Relaxed point defects in AlN (P63mc)

Each is one defect in a periodic cell, named by the atoms that it adds and removes. Nearby atoms may have rearranged, and its site needn't be the most stable one. Unless it was free, the lattice is the bulk crystal's, which may come from another functional.

Be in place of one Al atom (Al31BeN32, charge +1), loosely relaxed in r2SCAN:
64
Lattice="7.7672 2.6906 -4.9788 -1.5534 8.0719 -4.9788 7.7672 2.6906 4.9788" pbc="T T T"
N 7.753 9.829 -8.083
N 4.636 9.786 -7.903
Al 6.234 8.918 -7.443
N 7.807 6.249 -5.571
N 4.676 6.27 -5.55
N 3.079 8.945 -5.551
N 6.249 8.936 -5.561
N 9.341 8.993 -5.569
N 10.952 11.751 -5.535
Be 7.975 4.6 -5.158
Al 6.251 7.136 -4.988
Al 0 7.209 -5.002
Al 3.095 7.161 -4.964
Al 9.315 7.18 -4.986
Al 4.664 9.764 -5.035
Al 7.778 9.875 -4.991
Al 10.886 9.912 -4.964
Al 4.727 4.556 -4.801
Al 12.527 12.581 -4.797
N 6.593 3.805 -4.722
N 7.534 4.351 -3.283
N 1.53 4.48 -3.106
N 10.844 4.491 -3.073
N 9.304 7.14 -3.082
N 3.087 7.2 -3.062
N 6.176 7.19 -3.091
N 12.407 7.183 -3.109
N 4.655 9.849 -3.107
N 10.861 9.838 -3.071
N 13.986 9.835 -3.087
N 7.759 9.872 -3.088
N 4.586 4.508 -2.929
Al 9.296 3.533 -2.597
Al 7.706 6.277 -2.598
Al 0.002 3.58 -2.473
Al 3.045 3.572 -2.474
Al 1.55 6.271 -2.495
Al 4.629 6.321 -2.454
Al 10.88 6.279 -2.473
Al 9.304 8.949 -2.497
Al 3.099 8.994 -2.468
Al 6.209 8.98 -2.484
Al 12.427 8.961 -2.477
Al 10.822 11.608 -2.459
Al 6.091 3.515 -2.414
N 9.331 3.603 -0.678
N 7.785 6.261 -0.684
N 1.547 0.939 -0.587
N 3.087 3.585 -0.587
N 4.664 6.324 -0.574
N 10.978 6.313 -0.564
N 6.217 8.989 -0.582
N 9.315 8.969 -0.6
N 6.212 3.582 -0.459
Al 4.582 4.539 -0.058
Al 7.841 4.518 -0.056
Al 3.091 1.801 0.002
Al 10.901 4.509 -0.009
Al 6.236 7.182 -0.011
Al 9.344 7.182 -0.027
Al 6.222 3.594 1.83
N 7.802 4.498 1.849
N 10.859 4.476 1.888
Al 9.32 3.582 2.512

Be in place of one Al atom (Al31BeN32, atomic moments summing to 0.7 μB), loosely relaxed in r2SCAN:
64
Lattice="7.7672 2.6906 -4.9788 -1.5534 8.0719 -4.9788 7.7672 2.6906 4.9788" pbc="T T T"
N 4.657 9.855 -8.048
N 7.764 9.859 -8.049
Al 3.101 8.966 -7.46
Al 6.214 8.963 -7.461
N 4.651 6.283 -5.565
N 3.095 8.974 -5.557
N 6.212 8.957 -5.555
N 9.315 8.96 -5.558
N 10.878 11.667 -5.557
N 7.767 6.21 -5.519
Al 4.691 4.491 -4.978
Be 7.757 4.488 -5.042
Al 6.222 7.144 -4.977
Al 9.308 7.149 -4.977
Al -0.021 7.199 -4.976
Al 3.099 7.179 -4.971
Al 4.655 9.866 -4.977
Al 7.763 9.866 -4.976
Al 10.872 9.866 -4.974
Al 12.443 12.579 -4.976
N 1.542 4.477 -3.065
N 4.654 4.488 -3.073
N 7.766 4.484 -3.073
N 10.877 4.49 -3.071
N 3.101 7.178 -3.068
N 6.207 7.178 -3.073
N 9.328 7.181 -3.07
N 12.439 7.171 -3.064
N 4.66 9.878 -3.064
N 7.764 9.878 -3.063
N 10.873 9.866 -3.073
N 13.99 9.857 -3.064
Al 3.106 3.588 -2.485
Al 6.211 3.584 -2.526
Al 9.322 3.586 -2.522
Al 1.549 6.275 -2.482
Al 4.656 6.279 -2.484
Al 7.769 6.282 -2.526
Al 10.879 6.279 -2.482
Al 3.106 8.973 -2.482
Al 6.212 8.969 -2.485
Al 9.319 8.974 -2.482
Al 12.427 8.968 -2.485
Al 0 3.564 -2.449
N 3.112 3.59 -0.583
N 6.221 3.589 -0.599
N 9.317 3.589 -0.597
N 4.662 6.276 -0.58
N 7.769 6.269 -0.599
N 10.884 6.285 -0.576
N 6.213 8.961 -0.584
N 9.309 8.976 -0.579
N 1.494 0.93 -0.539
N 14.041 6.311 -0.54
Al 3.074 1.798 0.003
Al 4.663 4.482 0.003
Al 7.768 4.483 -0.003
Al 10.871 4.487 0.002
Al 6.216 7.173 0.003
Al 9.317 7.178 0.001
N 7.767 4.484 1.896
N 10.861 4.481 1.915
Al 6.233 3.599 2.53
Al 9.3 3.599 2.53

Be in place of one Al atom (Al77BeN78, charge -1), relaxed in r2SCAN:
156
Lattice="10.874 2.6906 4.9788 6.2137 5.3813 -9.9575 -1.5534 8.0719 9.9575" pbc="T T T"
Al 7.742 6.293 -7.5
N 4.66 6.277 -5.573
N 7.767 6.278 -5.575
N 10.877 6.28 -5.563
Al 4.657 4.488 -4.98
Al 7.765 4.489 -4.982
Al 6.213 7.174 -4.989
Al 9.316 7.174 -4.982
Al 12.435 7.179 -4.974
N 4.659 4.483 -3.076
N 7.767 4.484 -3.078
N 6.215 7.174 -3.078
N 9.321 7.176 -3.078
N 12.427 7.176 -3.075
N 15.532 7.169 -3.068
N 7.766 9.868 -3.073
N 10.873 9.867 -3.07
N 13.976 9.869 -3.066
Al 3.102 3.585 -2.477
Al 6.213 3.589 -2.484
Al 4.66 6.277 -2.487
Al 7.768 6.278 -2.487
Al 10.876 6.278 -2.488
Al 13.983 6.28 -2.485
Al 6.212 8.969 -2.487
Al 9.319 8.969 -2.485
Al 12.432 8.97 -2.484
Al 15.558 8.982 -2.52
N 1.506 0.923 -0.554
N 3.111 3.59 -0.581
N 6.215 3.588 -0.582
N 4.661 6.278 -0.585
N 7.769 6.278 -0.585
N 10.872 6.279 -0.592
N 13.977 6.276 -0.583
N 6.213 8.966 -0.585
N 9.318 8.969 -0.582
N 12.424 8.967 -0.582
N 4.658 11.653 -0.582
N 7.757 11.665 -0.577
N 10.871 11.662 -0.58
N 13.978 11.66 -0.581
Al 3.061 1.791 0.007
Al 4.657 4.482 0.007
Al 7.771 4.483 0.013
Al 10.873 4.484 0.007
Al 3.101 7.167 0.004
Al 6.214 7.173 0.005
Al 9.325 7.172 0.014
Al 12.422 7.17 0.013
Al 4.658 9.868 0.005
Al 7.763 9.87 0.007
Al 10.873 9.865 0.008
Al 13.984 9.861 0
Al 6.191 12.595 0.007
Al 9.311 12.56 0.008
Al 12.427 12.558 0.009
N -0.002 1.794 1.868
N 3.111 1.797 1.912
N 1.558 4.486 1.911
N 4.665 4.486 1.908
N 7.775 4.484 1.91
N 10.873 4.484 1.887
N 3.106 7.174 1.906
N 6.214 7.174 1.905
N 9.324 7.169 1.911
N 12.42 7.168 1.91
N 4.658 9.861 1.907
N 7.767 9.862 1.908
N 10.872 9.864 1.908
N 13.978 9.862 1.905
N 6.212 12.55 1.912
N 9.319 12.557 1.909
N 12.426 12.558 1.909
N 15.533 12.556 1.904
Al 3.105 3.587 2.493
Al 6.223 3.592 2.503
Al 9.345 3.602 2.546
Al 10.873 6.249 2.546
Al 1.551 6.272 2.495
Al 4.66 6.277 2.498
Al 7.771 6.275 2.505
Al 3.104 8.968 2.497
Al 6.212 8.967 2.497
Al 9.321 8.959 2.502
Al 12.424 8.958 2.499
Al 4.658 11.661 2.492
Al 7.762 11.661 2.493
Al 10.872 11.659 2.495
Al 13.98 11.657 2.493
Al 9.317 14.355 2.492
Al 12.433 14.358 2.5
N -0.001 3.587 4.385
N 3.109 3.59 4.397
N 6.224 3.592 4.401
N 9.364 3.613 4.423
N 10.873 6.224 4.424
N 1.551 6.281 4.398
N 4.659 6.279 4.398
N 7.762 6.281 4.399
N 3.103 8.969 4.398
N 6.211 8.969 4.398
N 9.321 8.957 4.399
N 12.425 8.957 4.398
N 4.659 11.657 4.396
N 7.768 11.656 4.395
N 10.875 11.657 4.395
N 13.979 11.655 4.394
N 12.436 14.357 4.398
Al 1.548 4.483 4.979
Al 4.667 4.483 4.986
Al 7.812 4.481 4.987
Be 10.875 4.486 5.019
Al 9.345 7.136 4.987
Al 12.402 7.136 4.985
Al 3.105 7.175 4.988
Al 6.217 7.172 4.987
Al 1.545 9.864 4.992
Al 4.657 9.866 4.986
Al 7.771 9.858 4.984
Al 10.874 9.856 4.984
Al 9.321 12.556 4.98
Al 12.43 12.563 4.982
Al 14 15.286 4.985
N -0.004 7.183 6.891
N 3.103 7.176 6.888
N 6.209 7.176 6.888
N 9.315 7.177 6.892
N 1.544 9.863 6.89
N 4.656 9.865 6.887
N 7.764 9.865 6.884
N 10.873 9.865 6.883
N 9.321 12.556 6.878
N 12.427 12.554 6.881
Al 10.873 6.25 7.438
Al 1.544 6.284 7.481
Al 4.657 6.28 7.477
Al 7.768 6.277 7.473
Al -0.026 8.983 7.526
Al 3.096 8.972 7.482
Al 6.211 8.969 7.477
Al 9.32 8.964 7.474
Al 7.768 11.659 7.471
Al 10.874 11.658 7.471
N 3.096 8.972 9.38
N 6.211 8.971 9.377
N 9.319 8.972 9.376
N 7.765 11.66 9.366
N 10.873 11.659 9.366
Al 9.324 7.174 9.958
Al 4.652 9.866 9.966
Al 7.767 9.872 9.971
Al 10.871 9.871 9.972
N 4.662 9.869 11.866
N 7.768 9.874 11.868
Al 9.319 8.973 12.459

Ge in place of one N atom (Al32GeN31, charge -1), loosely relaxed in r2SCAN:
64
Lattice="7.7672 2.6906 -4.9788 -1.5534 8.0719 -4.9788 7.7672 2.6906 4.9788" pbc="T T T"
N 4.593 9.794 -8.042
N 7.853 9.774 -8.042
Al 6.216 9.005 -7.461
N 7.755 6.342 -5.7
N 3.106 8.944 -5.552
N 9.344 8.95 -5.555
N 6.218 8.983 -5.567
N 10.903 11.652 -5.555
N 4.667 6.276 -5.538
Al 7.762 4.489 -5.311
Al 0.017 7.204 -4.963
Al 6.231 7.178 -4.976
Al 9.286 7.154 -4.958
Al 10.881 9.864 -4.969
Al 12.43 12.6 -4.959
Al 3.119 7.17 -4.94
Al 4.653 9.829 -4.948
Al 7.786 9.821 -4.946
N 1.566 4.467 -3.08
N 4.55 4.463 -3.067
Ge 7.781 4.478 -3.076
N 10.998 4.459 -3.063
N 12.376 7.206 -3.069
N 6.179 7.285 -3.068
N 9.35 7.272 -3.063
N 7.778 9.844 -3.07
N 4.683 9.867 -3.081
N 10.876 9.867 -3.073
N 13.93 9.897 -3.07
N 3.137 7.16 -3.05
Al 3.05 3.563 -2.456
Al 1.611 6.218 -2.465
Al 4.702 6.256 -2.485
Al 10.844 6.261 -2.481
Al 3.189 8.953 -2.465
Al 6.208 9.033 -2.456
Al 9.348 9.015 -2.464
Al 12.415 8.978 -2.461
Al 10.849 11.616 -2.463
Al 9.571 3.444 -2.362
Al 5.981 3.458 -2.365
Al 7.764 6.547 -2.365
N 1.604 0.869 -0.721
N 13.921 6.26 -0.721
N 3.074 3.568 -0.557
N 4.668 6.275 -0.584
N 10.865 6.269 -0.588
N 6.216 9.01 -0.558
N 9.343 8.984 -0.573
N 6.116 3.543 -0.477
N 9.41 3.537 -0.473
N 7.759 6.387 -0.477
Al 7.761 4.49 -0.167
Al 3.091 1.767 0.017
Al 4.604 4.496 0.041
Al 10.923 4.493 0.033
Al 6.178 7.22 0.041
Al 9.351 7.202 0.031
Al 12.435 7.162 0.003
N 7.755 4.493 1.843
N 10.899 4.489 1.909
Al 6.172 3.595 2.383
Al 9.332 3.582 2.384
Al 7.741 6.313 2.383

Ge in place of one N atom (Al32GeN31, charge +1, atomic moments summing to 1.3 μB), loosely relaxed in r2SCAN:
64
Lattice="7.7672 2.6906 -4.9788 -1.5534 8.0719 -4.9788 7.7672 2.6906 4.9788" pbc="T T T"
N 7.837 9.777 -8.046
N 4.638 9.866 -8.031
Al 6.221 8.995 -7.45
Al 7.8 4.467 -5.626
N 7.758 6.329 -5.641
N 3.123 8.958 -5.563
N 6.218 8.977 -5.565
N 9.34 8.953 -5.555
N 10.899 11.654 -5.554
N 4.665 6.277 -5.538
Al 4.653 4.486 -4.967
Al 0.026 7.175 -4.97
Al 3.114 7.173 -4.956
Al 6.21 7.183 -4.966
Al 9.303 7.163 -4.959
Al 4.666 9.833 -4.952
Al 7.779 9.819 -4.963
Al 10.877 9.866 -4.967
Al 12.431 12.581 -4.959
Ge 7.797 4.466 -3.22
N 1.553 4.47 -3.08
N 4.544 4.487 -3.062
N 10.989 4.471 -3.066
N 3.114 7.173 -3.062
N 9.31 7.197 -3.053
N 12.379 7.204 -3.064
N 6.155 7.276 -3.061
N 7.784 9.834 -3.087
N 4.676 9.875 -3.08
N 10.877 9.866 -3.073
N 13.934 9.896 -3.064
Al 3.042 3.564 -2.462
Al 1.609 6.222 -2.467
Al 4.659 6.28 -2.476
Al 10.857 6.262 -2.472
Al 3.186 8.952 -2.467
Al 6.204 9.038 -2.461
Al 9.349 8.99 -2.473
Al 12.413 8.979 -2.454
Al 10.872 11.628 -2.472
Al 9.626 3.414 -2.386
Al 5.914 3.498 -2.329
Al 7.697 6.585 -2.327
N 1.641 0.848 -0.709
N 13.933 6.263 -0.662
N 3.086 3.571 -0.563
N 4.66 6.28 -0.581
N 10.87 6.272 -0.587
N 6.219 8.997 -0.563
N 9.34 8.963 -0.585
N 6.17 3.582 -0.481
N 9.357 3.568 -0.515
N 7.752 6.321 -0.48
Al 3.121 1.774 0.009
Al 4.605 4.51 0.045
Al 7.766 4.486 0.006
Al 10.921 4.5 0.016
Al 6.165 7.212 0.045
Al 9.353 7.19 0.027
N 10.911 4.489 1.893
N 7.766 4.487 2
Al 9.401 3.543 2.395
Al 6.131 3.572 2.416
Al 7.74 6.36 2.417

Ge in place of one N atom (Al32GeN31, charge +3), loosely relaxed in r2SCAN:
64
Lattice="7.7672 2.6906 -4.9788 -1.5534 8.0719 -4.9788 7.7672 2.6906 4.9788" pbc="T T T"
N 7.793 9.816 -8.052
N 4.687 9.927 -8.03
Al 3.13 8.959 -7.455
Al 6.214 9 -7.423
N 3.131 8.949 -5.572
N 6.217 8.957 -5.552
N 10.897 11.642 -5.553
N 4.652 6.265 -5.521
N 9.314 8.935 -5.538
N 7.75 6.167 -5.41
Al 4.658 4.488 -4.951
Al 3.098 7.164 -4.961
Al 9.343 7.157 -4.985
Al 4.66 9.843 -4.975
Al 7.758 9.822 -4.982
Al 10.86 9.86 -4.959
Al 12.428 12.566 -4.953
Al 6.152 7.189 -4.911
Ge 8.046 5.056 -3.548
N 4.614 4.508 -3.051
N 10.974 4.465 -3.066
N 3.072 7.164 -3.064
N 12.346 7.205 -3.066
N 7.775 9.807 -3.107
N 4.633 9.898 -3.097
N 10.857 9.85 -3.064
N 1.553 4.46 -3.005
N 9.199 7.006 -3.045
N 6.069 7.33 -3.027
N 13.932 9.886 -2.981
Al 3.098 3.56 -2.456
Al 1.576 6.243 -2.455
Al 4.61 6.301 -2.451
Al 3.168 8.935 -2.469
Al 9.326 8.97 -2.471
Al 6.155 9.085 -2.467
Al 9.579 3.445 -2.447
Al 6.037 3.579 -2.376
Al 10.864 6.23 -2.441
Al 12.387 8.97 -2.42
Al 7.529 6.733 -2.129
Al 0.064 1.631 -0.89
N 1.679 0.789 -0.735
N 3.101 3.554 -0.562
N 9.312 3.592 -0.578
N 4.646 6.28 -0.555
N 10.872 6.274 -0.564
N 13.953 6.257 -0.622
N 9.327 8.913 -0.592
N 6.214 8.972 -0.563
N 6.216 3.61 -0.524
N 7.724 6.318 -0.364
Al 3.136 1.755 0
Al 4.617 4.503 0.03
Al 10.919 4.493 -0.009
Al 7.79 9.829 0.001
Al 7.765 4.482 0.059
Al 6.115 7.215 0.131
Al 9.36 7.171 0.082
N 10.932 4.493 1.866
N 7.77 4.456 2.082
Al 9.487 3.497 2.376
Al 6.059 3.557 2.43
Al 7.739 6.34 2.423

Ge in place of one N atom (Al32GeN31, atomic moments summing to 0.6 μB), loosely relaxed in r2SCAN:
64
Lattice="7.7672 2.6906 -4.9788 -1.5534 8.0719 -4.9788 7.7672 2.6906 4.9788" pbc="T T T"
N 7.843 9.782 -8.042
N 4.634 9.866 -8.035
Al 6.225 9 -7.453
Al 3.1 8.942 -7.446
N 7.756 6.348 -5.693
N 9.344 8.948 -5.552
N 3.118 8.952 -5.559
N 6.22 8.981 -5.566
N 10.905 11.652 -5.552
N 4.666 6.276 -5.539
Al 7.772 4.483 -5.441
Al 0.023 7.196 -4.97
Al 3.117 7.171 -4.951
Al 6.224 7.177 -4.978
Al 9.288 7.152 -4.967
Al 4.661 9.829 -4.951
Al 10.879 9.865 -4.967
Al 12.433 12.598 -4.967
Al 7.786 9.813 -4.945
Ge 7.824 4.453 -3.169
N 1.563 4.471 -3.085
N 4.551 4.481 -3.067
N 10.988 4.464 -3.063
N 3.119 7.17 -3.056
N 9.309 7.201 -3.056
N 12.372 7.208 -3.07
N 6.164 7.272 -3.066
N 7.781 9.83 -3.075
N 4.68 9.866 -3.085
N 10.875 9.868 -3.071
N 13.927 9.9 -3.07
Al 3.048 3.564 -2.459
Al 1.605 6.22 -2.467
Al 4.669 6.274 -2.484
Al 10.854 6.256 -2.475
Al 3.185 8.956 -2.467
Al 6.206 9.033 -2.459
Al 9.343 8.991 -2.467
Al 12.414 8.978 -2.457
Al 9.599 3.43 -2.339
Al 5.941 3.509 -2.325
Al 7.701 6.556 -2.325
N 1.626 0.857 -0.731
N 13.915 6.255 -0.715
N 3.079 3.569 -0.561
N 4.662 6.279 -0.586
N 10.867 6.269 -0.587
N 6.218 9.004 -0.561
N 9.343 8.97 -0.58
N 9.399 3.544 -0.463
N 6.143 3.566 -0.471
N 7.752 6.352 -0.471
Al 7.772 4.483 -0.079
Al 3.102 1.766 0.009
Al 4.599 4.506 0.045
Al 10.93 4.497 0.034
Al 6.166 7.22 0.045
Al 9.354 7.195 0.028
Al 12.432 7.167 0.001
N 7.761 4.49 1.902
N 10.913 4.493 1.904
Al 6.157 3.586 2.391
Al 9.363 3.565 2.382
Al 7.742 6.331 2.391

Ge in place of one N atom (Al78GeN77, charge +2, atomic moments summing to 1.9 μB), loosely relaxed in r2SCAN:
156
Lattice="10.874 2.6906 4.9788 6.2137 5.3813 -9.9575 -1.5534 8.0719 9.9575" pbc="T T T"
Al 8.089 6.099 -7.308
N 10.875 6.28 -5.555
N 4.63 6.268 -5.507
N 7.797 6.266 -5.497
Al 6.212 7.179 -4.972
Al 12.429 7.177 -4.965
Al 4.663 4.459 -4.93
Al 9.352 7.195 -4.922
N 4.658 4.483 -3.051
N 15.499 7.129 -3.077
N 6.213 7.18 -3.079
N 12.417 7.174 -3.057
N 7.766 9.865 -3.053
N 10.843 9.877 -3.079
N 13.915 9.867 -3.081
N 7.762 4.485 -3.039
N 9.331 7.177 -3.039
Al 3.107 3.59 -2.477
Al 6.206 3.581 -2.466
Al 13.944 6.224 -2.486
Al 4.663 6.283 -2.476
Al 7.761 6.286 -2.478
Al 10.871 6.268 -2.45
Al 6.207 8.971 -2.474
Al 9.311 8.974 -2.466
Al 12.355 8.973 -2.483
Al 15.213 8.792 -2.339
N 1.61 0.866 -0.683
N 3.093 3.584 -0.577
N 6.201 3.584 -0.577
N 4.659 6.28 -0.58
N 7.755 6.289 -0.586
N 13.988 6.283 -0.594
N 6.208 8.973 -0.578
N 9.322 8.979 -0.579
N 12.423 8.98 -0.589
N 4.66 11.678 -0.576
N 7.774 11.658 -0.578
N 10.875 11.662 -0.584
N 13.982 11.661 -0.579
N 10.876 6.274 -0.536
Al 3.118 1.791 -0.009
Al 4.652 4.488 0.009
Al 7.74 4.5 -0.012
Al 10.875 4.486 0.044
Al 3.112 7.185 0.004
Al 6.205 7.182 0.013
Al 9.3 7.19 -0.011
Al 12.444 7.191 -0.007
Al 4.661 9.876 0.012
Al 7.764 9.864 0.007
Al 10.868 9.875 0.016
Al 6.224 12.553 -0.005
Al 9.326 12.555 0.01
Al 12.421 12.559 0.01
Al 13.95 9.889 0.051
Ge 0.006 1.792 1.626
N 3.172 1.79 1.903
N 1.577 4.54 1.901
N 4.647 4.486 1.908
N 7.729 4.504 1.879
N 3.129 7.196 1.9
N 6.209 7.181 1.909
N 9.29 7.196 1.88
N 12.455 7.201 1.882
N 7.769 9.849 1.905
N 4.665 9.88 1.91
N 10.874 9.864 1.913
N 13.98 9.878 1.93
N 6.251 12.512 1.905
N 9.328 12.555 1.916
N 12.426 12.551 1.909
N 15.528 12.564 1.929
N 10.875 4.486 2.042
Al 9.217 3.536 2.393
Al 10.872 6.395 2.394
Al 3.108 3.592 2.507
Al 6.195 3.593 2.495
Al 1.589 6.34 2.492
Al 4.665 6.282 2.497
Al 7.755 6.288 2.491
Al 3.12 8.977 2.494
Al 6.21 8.969 2.5
Al 9.318 8.976 2.499
Al 12.432 8.986 2.507
Al 7.806 11.609 2.504
Al 4.663 11.66 2.509
Al 10.881 11.654 2.504
Al 13.977 11.668 2.517
Al 9.393 14.345 2.503
Al 12.435 14.334 2.499
Al 10.873 4.487 4.173
N 9.262 3.559 4.294
N 10.871 6.345 4.295
N -0.003 3.623 4.45
N 3.099 3.586 4.402
N 6.202 3.586 4.396
N 1.565 6.279 4.387
N 4.662 6.281 4.395
N 7.773 6.275 4.395
N 3.114 8.971 4.389
N 6.216 8.973 4.399
N 9.316 8.979 4.399
N 12.427 8.98 4.402
N 4.662 11.668 4.405
N 7.767 11.665 4.402
N 10.867 11.66 4.403
N 13.98 11.672 4.41
N 12.422 14.345 4.4
Al 1.58 4.502 5.026
Al 4.655 4.493 4.982
Al 7.755 4.485 4.966
Al 3.117 7.182 4.988
Al 6.215 7.178 4.983
Al 9.314 7.186 4.966
Al 12.425 7.188 4.97
Al 1.572 9.871 4.967
Al 4.664 9.865 4.986
Al 7.762 9.87 4.991
Al 10.871 9.871 4.989
Al 6.214 12.526 5.038
Al 9.322 12.558 5.002
Al 12.42 12.551 4.99
Al 13.972 15.246 4.97
N 0.009 7.141 6.858
N 3.104 7.182 6.886
N 6.212 7.179 6.883
N 9.288 7.232 6.876
N 1.588 9.881 6.856
N 4.663 9.87 6.882
N 7.747 9.899 6.892
N 10.871 9.87 6.898
N 12.415 12.528 6.892
N 9.316 12.557 6.906
Al 0.101 8.914 7.374
Al 1.566 6.271 7.485
Al 4.656 6.286 7.475
Al 7.754 6.287 7.483
Al 3.125 8.972 7.477
Al 6.207 8.972 7.472
Al 9.286 9.028 7.471
Al 7.762 11.678 7.507
Al 10.862 11.658 7.496
Al 10.868 6.648 7.618
N 3.114 8.967 9.375
N 6.211 8.966 9.367
N 9.319 8.965 9.364
N 7.77 11.667 9.422
N 10.868 11.66 9.413
Al 7.76 9.85 9.949
Al 10.879 9.845 9.948
Al 9.289 7.19 10.008
Al 4.665 9.864 9.962
N 7.769 9.835 11.838
N 4.691 9.874 11.863
Al 9.325 8.972 12.461

Mn in place of one Al atom (Al31MnN32, charge +4), loosely relaxed in r2SCAN:
64
Lattice="7.7672 2.6906 -4.9788 -1.5534 8.0719 -4.9788 7.7672 2.6906 4.9788" pbc="T T T"
N 7.76 9.865 -8.054
N 4.662 9.859 -8.049
Al 6.216 8.959 -7.445
N 4.653 6.281 -5.571
N 3.092 8.969 -5.56
N 6.22 8.955 -5.552
N 9.301 8.961 -5.561
N 10.871 11.679 -5.56
N 7.771 6.136 -5.505
Mn 7.769 4.487 -4.975
Al 3.092 7.183 -4.958
Al 4.661 9.858 -4.976
Al 7.762 9.86 -4.969
Al 10.868 9.869 -4.971
Al 4.592 4.543 -4.939
Al 6.128 7.204 -4.94
Al 9.402 7.215 -4.938
Al 12.434 12.465 -4.938
N 7.764 4.484 -3.243
N 1.544 4.48 -3.063
N 4.66 4.489 -3.074
N 10.871 4.491 -3.075
N 3.106 7.175 -3.063
N 6.208 7.172 -3.074
N 9.326 7.175 -3.07
N 12.436 7.17 -3.056
N 4.659 9.875 -3.062
N 7.763 9.875 -3.054
N 10.874 9.865 -3.079
N 13.989 9.861 -3.057
Al 6.125 3.536 -2.462
Al 9.408 3.536 -2.461
Al 3.096 3.586 -2.486
Al 1.565 6.273 -2.481
Al 4.649 6.284 -2.463
Al 10.884 6.28 -2.465
Al 7.766 6.378 -2.463
Al 3.116 8.96 -2.48
Al 6.21 8.978 -2.487
Al 9.329 8.991 -2.48
Al 12.42 8.973 -2.491
Al 10.859 11.64 -2.48
N 3.113 3.595 -0.589
N 6.222 3.587 -0.599
N 9.316 3.589 -0.596
N 4.655 6.281 -0.572
N 7.771 6.27 -0.6
N 10.889 6.278 -0.572
N 6.209 8.958 -0.59
N 9.311 8.979 -0.581
N 1.423 0.971 -0.529
N 14.108 6.346 -0.525
Al 3.179 1.852 0.04
Al 4.671 4.5 0.009
Al 7.769 4.482 -0.019
Al 10.876 4.49 0.011
Al 6.205 7.157 0.009
Al 9.327 7.176 0.002
Al 7.752 9.772 0.04
N 7.764 4.486 1.88
N 10.862 4.483 1.926
Al 6.223 3.592 2.39
Al 9.308 3.593 2.385
Al 7.767 6.268 2.386
